Relaxed structures: Im-3m Nb(110) on Pnma SnS(100)

9 cells of Nb(110) on 4 of SnS(100), with [1-12] along [010]; the film is strained by +3.4% and −1.8% in the plane and −1.3% along its normal. The learned potential PET-MAD placed the film on the substrate, for up to three pairs of terminations. DFT then relaxed up to 6 Å on each side of the interface, with the rest of the substrate held and the rest of the film rigid, and the same atoms of each slab alone.

The interface (Nb45S32Sn32), relaxed in r2SCAN+rVV10:
109
Lattice="7.9245 0 0 0 8.8518 0 0 0 44.8" pbc="T T F"
Sn 2.967 3.968 6.801
Sn 6.929 3.968 6.801
Sn 2.967 8.394 6.801
Sn 6.929 8.394 6.801
S 0.986 2.235 7.165
S 4.948 2.235 7.165
S 0.986 6.661 7.165
S 4.948 6.661 7.165
S 2.965 0.009 9.366
S 6.927 0.009 9.366
S 2.965 4.435 9.366
S 6.927 4.435 9.366
Sn 0.98 1.739 9.714
Sn 4.943 1.739 9.714
Sn 0.98 6.165 9.714
Sn 4.943 6.165 9.714
Sn 2.972 2.769 12.412
Sn 6.934 2.769 12.412
Sn 2.972 7.195 12.412
Sn 6.934 7.195 12.412
S 0.991 0.069 12.758
S 4.953 0.069 12.758
S 0.991 4.495 12.758
S 4.953 4.495 12.758
S 2.972 2.282 15.002
S 6.934 2.282 15.002
S 2.972 6.708 15.002
S 6.934 6.708 15.002
Sn 0.991 0.557 15.348
Sn 4.953 0.557 15.348
Sn 0.991 4.982 15.348
Sn 4.953 4.982 15.348
Sn 2.972 3.869 17.994
Sn 6.934 3.869 17.994
Sn 2.972 8.295 17.994
Sn 6.934 8.295 17.994
S 0.991 2.144 18.34
S 4.953 2.144 18.34
S 0.991 6.569 18.34
S 4.953 6.569 18.34
S 2.972 4.356 20.584
S 6.934 4.356 20.584
S 2.972 8.782 20.584
S 6.934 8.782 20.584
Sn 0.991 1.656 20.93
Sn 4.953 1.656 20.93
Sn 0.991 6.082 20.93
Sn 4.953 6.082 20.93
Sn 6.976 3.154 23.11
Sn 2.878 3.05 23.378
Sn 2.933 7.33 23.618
Sn 6.993 7.386 23.584
S 0.932 4.739 23.714
S 1.033 0.151 23.77
S 4.94 0.219 23.826
S 4.958 4.539 23.857
Sn 5.434 1.988 25.707
Sn 2.551 6.224 26.521
Sn 2.623 3.07 26.578
Sn 7.513 7.005 26.589
S 0.184 0.663 27.136
S 0 3.84 27.211
S 4.545 8.796 27.259
S 5.143 5.353 27.431
Nb 6.373 0.34 28.921
Nb 1.006 2.256 28.921
Nb 1.061 5.267 28.932
Nb 3.661 1.452 28.983
Nb 6.261 3.304 28.97
Nb 3.632 4.295 29.044
Nb 3.777 7.224 28.998
Nb 1.175 8.123 28.956
Nb 6.425 6.329 29.212
Nb 2.407 0.38 31.313
Nb 7.694 1.318 31.284
Nb 5.05 2.334 31.308
Nb 2.395 3.299 31.321
Nb 7.695 4.268 31.287
Nb 2.426 6.276 31.337
Nb 5.05 8.263 31.315
Nb 5.04 5.275 31.372
Nb 7.745 7.264 31.361
Nb 6.392 0.377 33.588
Nb 3.751 1.361 33.588
Nb 1.109 2.344 33.588
Nb 6.392 3.328 33.588
Nb 3.751 4.311 33.588
Nb 1.109 5.295 33.588
Nb 6.392 6.279 33.588
Nb 3.751 7.262 33.588
Nb 1.109 8.246 33.588
Nb 2.427 0.377 35.908
Nb 7.71 1.361 35.908
Nb 5.068 2.344 35.908
Nb 2.427 3.328 35.908
Nb 7.71 4.311 35.908
Nb 5.068 5.295 35.908
Nb 2.427 6.278 35.908
Nb 7.71 7.262 35.908
Nb 5.068 8.245 35.908
Nb 6.387 0.371 38.108
Nb 3.746 1.355 38.108
Nb 1.105 2.338 38.108
Nb 6.387 3.322 38.108
Nb 3.746 4.305 38.108
Nb 1.105 5.289 38.108
Nb 6.387 6.272 38.108
Nb 3.746 7.256 38.108
Nb 1.105 8.239 38.108

The strained slab of Im-3m Nb(110) alone (Nb45), relaxed in r2SCAN+rVV10:
45
Lattice="7.9245 0 0 0 8.8518 0 0 0 22.4" pbc="T T F"
Nb 6.554 0.469 6.659
Nb 3.912 1.453 6.659
Nb 1.271 2.437 6.659
Nb 6.554 3.42 6.659
Nb 3.912 4.404 6.659
Nb 1.271 5.387 6.659
Nb 6.554 6.371 6.659
Nb 3.912 7.354 6.659
Nb 1.271 8.338 6.659
Nb 2.595 0.47 8.897
Nb 7.878 1.453 8.897
Nb 5.236 2.437 8.897
Nb 2.595 3.42 8.897
Nb 7.878 4.404 8.897
Nb 5.236 5.388 8.897
Nb 2.595 6.371 8.897
Nb 7.878 7.354 8.897
Nb 5.236 8.338 8.897
Nb 6.558 0.47 11.198
Nb 3.917 1.454 11.198
Nb 1.275 2.438 11.198
Nb 6.558 3.421 11.198
Nb 3.917 4.405 11.198
Nb 1.275 5.388 11.198
Nb 6.558 6.372 11.198
Nb 3.917 7.355 11.198
Nb 1.275 8.339 11.198
Nb 2.592 0.47 13.518
Nb 7.875 1.454 13.518
Nb 5.234 2.437 13.518
Nb 2.592 3.421 13.518
Nb 7.875 4.404 13.518
Nb 5.234 5.388 13.518
Nb 2.592 6.371 13.518
Nb 7.875 7.355 13.518
Nb 5.234 8.338 13.518
Nb 6.553 0.464 15.718
Nb 3.912 1.448 15.718
Nb 1.27 2.431 15.718
Nb 6.553 3.415 15.718
Nb 3.912 4.398 15.718
Nb 1.27 5.382 15.718
Nb 6.553 6.365 15.718
Nb 3.912 7.349 15.718
Nb 1.27 8.332 15.718
